Relaxed structures from a DFT study of F on O's site next to a vacancy of O in Y2O3 (Ia-3)

They can include metastable forms, forms that only their symmetry keeps from distorting, and reference structures, such as a clean host or a free molecule. Many lattices were held, and may come from another functional. Learned potentials proposed many of the starting structures, and made any amorphous part.

A supercell with the defect (1 F, 94 O and 64 Y atoms, charge +1), relaxed in r2SCAN:
159
Lattice="0 -10.6089 -10.6089 -10.6089 10.6089 0 10.6089 0 -10.6089" pbc="T T T"
O 6.797 -6.685 -20.174
O 9.565 -9.108 -19.84
O 1.378 -1.042 -19.727
Y 7.612 -5.304 -18.568
Y -2.303 0.003 -18.57
Y 5.296 -2.655 -18.215
Y -0.002 2.653 -18.218
O 9.232 -6.342 -17.413
O 3.919 -4.261 -17.4
O 1.383 1.047 -17.406
O 6.348 -6.796 -17.296
O 1.038 -3.814 -17.29
O -1.034 -1.488 -17.291
O 6.795 -3.927 -16.956
O -1.483 1.379 -16.954
O 3.804 -1.374 -16.946
Y 5.304 -10.606 -15.91
Y 7.955 -7.612 -15.914
Y 5.304 -5.308 -15.912
Y 2.66 -3 -15.916
Y -2.662 -2.295 -15.923
Y 0.006 0.013 -15.925
Y 2.66 2.328 -15.934
O 3.806 -6.684 -14.869
O 9.116 -3.927 -14.869
O -3.807 1.375 -14.869
O -1.485 -3.923 -14.839
O 1.505 -1.373 -14.808
O 4.255 -3.816 -14.53
O -4.258 -1.492 -14.534
O 6.341 -1.489 -14.533
O 1.063 1.505 -14.542
O -1.041 3.809 -14.537
O 3.926 -9.567 -14.424
O 6.683 -6.349 -14.424
O 1.372 -4.26 -14.44
O -1.366 -1.04 -14.441
O 3.938 1.057 -14.424
Y -0.035 -2.683 -13.713
Y 5.306 -7.958 -13.609
Y -2.346 -5.342 -13.275
Y 2.991 -5.309 -13.257
Y -2.996 -0.01 -13.256
Y 7.615 0.002 -13.262
Y 2.366 0.069 -13.306
Y -2.309 5.305 -13.263
Y 0.006 -7.954 -12.92
Y -5.304 -2.653 -12.915
Y 5.305 -2.656 -12.92
Y -0.004 2.655 -12.923
O 1.388 -6.36 -12.09
O -3.892 -4.256 -12.083
O 6.683 -4.257 -12.106
O 3.875 -1.059 -12.083
O -6.687 -1.046 -12.103
O -1.375 1.033 -12.092
O 1.38 4.243 -12.102
O 4.266 -6.797 -11.99
F 1.063 -1.48 -12.019
O -4.26 1.493 -11.991
O 6.344 1.495 -11.987
O 4.261 3.807 -11.988
O -1.043 6.793 -11.987
O 1.493 -9.231 -11.654
O 6.783 -1.376 -11.654
O 1.488 1.334 -11.655
O -1.494 3.919 -11.657
O -1.488 -6.637 -11.649
O 3.82 -3.931 -11.643
O -3.836 -1.368 -11.643
Y 0.002 -10.607 -10.611
Y 2.665 -7.621 -10.61
Y 0.037 -5.337 -10.571
Y -2.7 -2.936 -10.565
Y -7.957 -2.309 -10.61
Y -5.317 0.006 -10.609
Y 5.311 0.009 -10.611
Y -2.673 2.318 -10.615
Y 7.959 2.315 -10.607
Y 2.653 2.99 -10.608
Y -5.294 5.296 -10.611
Y -0.002 5.302 -10.611
Y 5.305 5.302 -10.606
Y -2.653 7.614 -10.611
Y 2.727 -2.347 -10.544
Y -0.055 0.064 -10.547
O -6.798 1.379 -9.56
O 3.811 1.369 -9.567
O -3.809 3.928 -9.565
O 1.492 6.678 -9.568
O -1.494 9.233 -9.568
O 1.522 -3.935 -9.541
O -1.509 -1.352 -9.539
O 1.057 -6.802 -9.223
O -1.377 -4.248 -9.161
O -4.279 -3.821 -9.216
O -6.349 -1.492 -9.226
O 4.271 -1.508 -9.224
O 1.382 -1.052 -9.183
O -1.047 1.501 -9.228
O 1.042 3.802 -9.232
O -4.262 6.797 -9.227
O -3.928 1.049 -9.116
O 6.684 1.042 -9.124
O -6.676 4.262 -9.116
O 3.921 4.254 -9.121
O -1.379 6.346 -9.12
Y -0.002 -2.654 -8.31
Y -5.304 2.655 -8.298
Y 5.305 2.652 -8.301
Y 0 7.956 -8.306
Y -7.613 -0.001 -7.959
Y 2.995 0.003 -7.953
Y -2.994 5.307 -7.959
Y 2.308 5.304 -7.962
Y 2.325 -5.311 -7.939
Y -2.33 0.007 -7.931
Y 0.005 2.656 -7.605
Y -5.291 7.953 -7.599
O -3.932 -1.044 -6.791
O 1.376 1.032 -6.808
O -1.378 4.26 -6.799
O -6.676 6.35 -6.792
O -3.919 9.568 -6.794
O 1.043 -3.807 -6.685
O -1.044 -1.495 -6.684
O -6.343 1.494 -6.682
O 4.258 1.487 -6.689
O -4.261 3.816 -6.683
O 3.813 -1.378 -6.353
O -1.491 1.381 -6.347
O -9.118 3.929 -6.345
O 1.49 3.92 -6.349
O -3.801 6.684 -6.339
Y -0.002 -5.299 -5.304
Y -2.651 -2.314 -5.3
Y -5.295 0 -5.313
Y -0.001 -0.005 -5.301
Y 2.655 2.304 -5.303
Y -2.655 2.989 -5.314
Y -5.308 5.308 -5.307
Y 0.005 5.283 -5.317
Y -7.958 7.616 -5.3
O 1.49 -1.378 -4.262
O -3.812 1.38 -4.262
O -6.791 3.929 -4.263
O 1.041 1.497 -3.929
O -1.055 3.808 -3.93
O -6.344 6.796 -3.924
O -1.381 -1.043 -3.81
O -3.93 4.262 -3.814
O -9.229 6.347 -3.81
Y 0 -2.653 -2.993
Y -5.299 2.661 -2.996
Y 2.307 -0.001 -2.652
Y -7.614 5.304 -2.651
O -1.381 1.062 -1.492
O -9.569 9.118 -1.378
O -6.788 6.68 -1.044
